Relaxed structures: P4mm BaTiO3(100) on P63mc ZnS(10-10) [4H polytype]

3 cells of BaTiO3(100) on 1 of ZnS(10-10), with [010] along [1-210]; the film is strained by +2.6% and −4.5% in the plane and +1.4% along its normal. The learned potential PET-MAD placed the film on the substrate, for up to three pairs of terminations. DFT then relaxed up to 6 Å on each side of the interface, with the rest of the substrate held and the rest of the film rigid, and the same atoms of each slab alone.

The strained slab of P4mm BaTiO3(100) alone (15 Ba, 45 O and 15 Ti atoms), relaxed in r2SCAN+rVV10:
75
Lattice="3.7959 0 0 0 12.425 0 0 0 32" pbc="T T F"
O 1.908 0.931 6.925
Ba 0.011 2.907 6.946
O 1.908 5.073 6.925
Ba 0.011 7.048 6.946
O 1.908 9.214 6.925
Ba 0.011 11.19 6.946
Ti 1.908 0.79 8.84
O 1.908 3.069 8.836
Ti 1.908 4.931 8.84
O 1.908 7.211 8.836
Ti 1.908 9.073 8.84
O 1.908 11.353 8.836
O 0.01 0.996 8.875
O 0.01 5.137 8.875
O 0.01 9.279 8.875
O 1.908 0.92 10.899
Ba 0.01 2.922 10.909
O 1.908 5.062 10.899
Ba 0.01 7.064 10.909
O 1.908 9.204 10.899
Ba 0.01 11.206 10.909
Ti 1.909 0.77 12.903
O 0.01 1.005 12.901
O 1.908 3.104 12.902
Ti 1.909 4.912 12.903
O 0.01 5.146 12.901
O 1.908 7.246 12.902
Ti 1.909 9.054 12.903
O 0.01 9.288 12.901
O 1.908 11.387 12.902
O 1.908 0.923 14.917
Ba 0.011 2.922 14.918
O 1.908 5.065 14.917
Ba 0.011 7.064 14.918
O 1.908 9.207 14.917
Ba 0.011 11.206 14.918
Ti 1.909 0.77 16.935
O 0.01 1.005 16.933
O 1.908 3.104 16.934
Ti 1.909 4.912 16.935
O 0.01 5.146 16.933
O 1.908 7.246 16.934
Ti 1.909 9.054 16.935
O 0.01 9.288 16.933
O 1.908 11.387 16.934
O 1.908 0.923 18.949
Ba 0.011 2.922 18.95
O 1.908 5.065 18.949
Ba 0.011 7.064 18.95
O 1.908 9.207 18.949
Ba 0.011 11.206 18.95
Ti 1.904 0.772 20.938
O 1.909 3.11 20.949
Ti 1.904 4.914 20.938
O 1.909 7.252 20.949
Ti 1.904 9.056 20.938
O 1.909 11.393 20.949
O 0.012 1.015 20.959
O 0.012 5.157 20.959
O 0.012 9.298 20.959
O 1.909 0.934 22.965
Ba 0.012 2.926 23.039
O 1.909 5.076 22.965
Ba 0.012 7.067 23.039
O 1.909 9.218 22.965
Ba 0.012 11.209 23.039
Ti 1.908 0.777 24.862
O 1.911 3.162 24.928
Ti 1.908 4.918 24.862
O 1.911 7.304 24.928
Ti 1.908 9.06 24.862
O 1.911 11.446 24.928
O 0.014 1.043 25.069
O 0.014 5.185 25.069
O 0.014 9.327 25.069

The interface (15 Ba, 45 O, 24 S, 15 Ti and 24 Zn atoms), relaxed in r2SCAN+rVV10:
123
Lattice="3.7959 0 0 0 12.425 0 0 0 53.76" pbc="T T F"
S 3.791 0.62 7.373
Zn 3.795 2.664 8.053
Zn 1.893 12.233 8.434
S 1.896 9.954 8.505
S 1.896 3.836 8.599
Zn 1.893 6.008 9.178
Zn 3.795 9.543 9.648
S 3.792 7.029 9.756
S 1.897 0.694 10.751
Zn 1.897 2.979 10.884
S 3.795 3.869 11.894
S 3.795 10.081 11.927
Zn 3.795 12.41 11.903
Zn 0 6.196 11.966
S 1.898 6.989 13.007
Zn 1.898 9.319 13.007
S 0 0.776 14.103
Zn 0 3.107 14.103
S 1.898 3.886 15.199
Zn 1.898 6.209 15.199
S 1.898 10.098 15.199
Zn 1.898 12.422 15.199
S 0 6.989 16.295
Zn 0 9.319 16.295
S 1.898 0.776 17.391
Zn 1.898 3.107 17.391
S 0 3.886 18.486
Zn 0 6.209 18.486
S 0 10.098 18.486
Zn 0 12.422 18.486
S 1.898 6.989 19.582
Zn 1.898 9.319 19.582
S 0 0.776 20.678
Zn 0 3.107 20.678
Zn 1.898 12.416 21.747
S 1.898 3.865 21.764
Zn 1.896 6.184 21.751
S 1.897 10.092 21.803
S 3.794 6.952 22.822
Zn 3.794 9.253 22.886
S 1.896 0.835 23.974
Zn 1.897 3.274 24.028
Zn 3.794 12.258 24.641
Zn 3.792 6.042 24.997
S 3.793 10.079 25.112
S 3.795 3.787 25.183
S 1.893 6.994 25.904
Zn 1.895 9.252 26.206
O 1.888 9.586 28.11
Ti 1.886 6.742 28.323
O 3.785 11.542 28.265
O 1.886 1.048 28.378
O 3.783 3.031 28.42
O 1.886 5.005 28.43
O 3.785 7.106 28.391
Ti 1.887 2.861 28.494
Ti 1.885 11.412 28.477
Ba 3.784 9.119 30.127
O 1.886 11.311 30.323
Ba 3.784 0.921 30.361
O 1.885 2.969 30.385
Ba 3.784 4.99 30.361
O 1.887 7.13 30.357
Ti 1.886 7.003 32.318
O 1.886 9.327 32.327
O 1.886 1.04 32.397
Ti 1.886 2.858 32.421
O 3.784 3.071 32.388
O 1.886 5.167 32.373
O 3.784 7.24 32.362
Ti 1.886 11.118 32.394
O 3.784 11.369 32.355
Ba 3.784 0.857 34.376
O 1.886 3 34.376
Ba 3.784 4.999 34.376
O 1.886 7.141 34.376
Ba 3.784 9.141 34.376
O 1.886 11.283 34.376
O 1.885 1.039 36.393
Ti 1.886 2.847 36.394
O 3.783 3.081 36.392
O 1.885 5.181 36.393
Ti 1.886 6.989 36.394
O 3.783 7.223 36.392
O 1.885 9.322 36.393
Ti 1.886 11.13 36.394
O 3.783 11.364 36.392
Ba 3.784 0.857 38.408
O 1.886 3 38.408
Ba 3.784 4.999 38.408
O 1.886 7.141 38.408
Ba 3.784 9.141 38.408
O 1.886 11.283 38.408
O 1.885 1.039 40.425
Ti 1.886 2.847 40.426
O 3.783 3.081 40.424
O 1.885 5.181 40.425
Ti 1.886 6.989 40.426
O 3.783 7.223 40.424
O 1.885 9.322 40.425
Ti 1.886 11.13 40.426
O 3.783 11.364 40.424
Ba 3.785 0.853 42.416
O 1.885 2.996 42.419
Ba 3.785 4.995 42.416
O 1.885 7.138 42.419
Ba 3.785 9.137 42.416
O 1.885 11.28 42.419
O 3.783 3.07 44.447
O 3.783 7.212 44.447
O 3.783 11.353 44.447
O 1.885 1.001 44.496
Ti 1.886 2.864 44.486
O 1.885 5.143 44.496
Ti 1.886 7.005 44.486
O 1.885 9.285 44.496
Ti 1.886 11.147 44.486
Ba 3.787 0.837 46.38
O 1.884 3.01 46.397
Ba 3.787 4.979 46.38
O 1.884 7.151 46.397
Ba 3.787 9.121 46.38
O 1.884 11.293 46.397

The strained slab of P4mm BaTiO3(100) alone (15 Ba, 45 O and 15 Ti atoms), relaxed in r2SCAN+rVV10:
75
Lattice="3.7959 0 0 0 12.425 0 0 0 32" pbc="T T F"
O 3.781 3.131 6.939
O 3.781 7.272 6.939
O 3.781 11.414 6.939
O 1.883 1.107 7.07
Ti 1.882 2.864 7.136
O 1.883 5.248 7.07
Ti 1.883 7.005 7.136
O 1.883 9.39 7.07
Ti 1.883 11.147 7.136
Ba 3.781 0.871 8.955
O 1.883 3.018 9.029
Ba 3.781 5.012 8.955
O 1.883 7.16 9.029
Ba 3.781 9.154 8.955
O 1.883 11.302 9.029
O 1.883 1.048 11.049
O 3.781 3.093 11.04
O 1.883 5.189 11.049
O 3.781 7.235 11.04
O 1.883 9.331 11.049
O 3.781 11.377 11.04
Ti 1.882 2.857 11.06
Ti 1.882 6.998 11.06
Ti 1.882 11.14 11.06
Ba 3.781 0.865 13.05
O 1.882 3.008 13.049
Ba 3.781 5.007 13.05
O 1.882 7.149 13.049
Ba 3.781 9.149 13.05
O 1.882 11.291 13.049
O 1.882 1.047 15.066
Ti 1.883 2.855 15.067
O 3.78 3.089 15.065
O 1.882 5.189 15.066
Ti 1.883 6.996 15.067
O 3.78 7.231 15.065
O 1.882 9.33 15.066
Ti 1.883 11.138 15.067
O 3.78 11.373 15.065
Ba 3.781 0.865 17.082
O 1.882 3.008 17.081
Ba 3.781 5.007 17.082
O 1.882 7.149 17.081
Ba 3.781 9.149 17.082
O 1.882 11.291 17.081
O 1.882 1.047 19.098
Ti 1.883 2.855 19.099
O 3.78 3.089 19.097
O 1.882 5.189 19.098
Ti 1.883 6.996 19.099
O 3.78 7.231 19.097
O 1.882 9.33 19.098
Ti 1.883 11.138 19.099
O 3.78 11.373 19.097
Ba 3.781 0.861 21.09
O 1.882 3.004 21.093
Ba 3.781 5.003 21.09
O 1.882 7.146 21.093
Ba 3.781 9.145 21.09
O 1.882 11.288 21.093
O 3.779 3.078 23.121
O 3.779 7.22 23.121
O 3.779 11.361 23.121
O 1.882 1.009 23.17
Ti 1.882 2.872 23.16
O 1.882 5.151 23.17
Ti 1.882 7.013 23.16
O 1.882 9.293 23.17
Ti 1.882 11.155 23.16
Ba 3.783 0.845 25.054
O 1.881 3.018 25.071
Ba 3.783 4.987 25.054
O 1.881 7.159 25.071
Ba 3.783 9.129 25.054
O 1.881 11.301 25.071
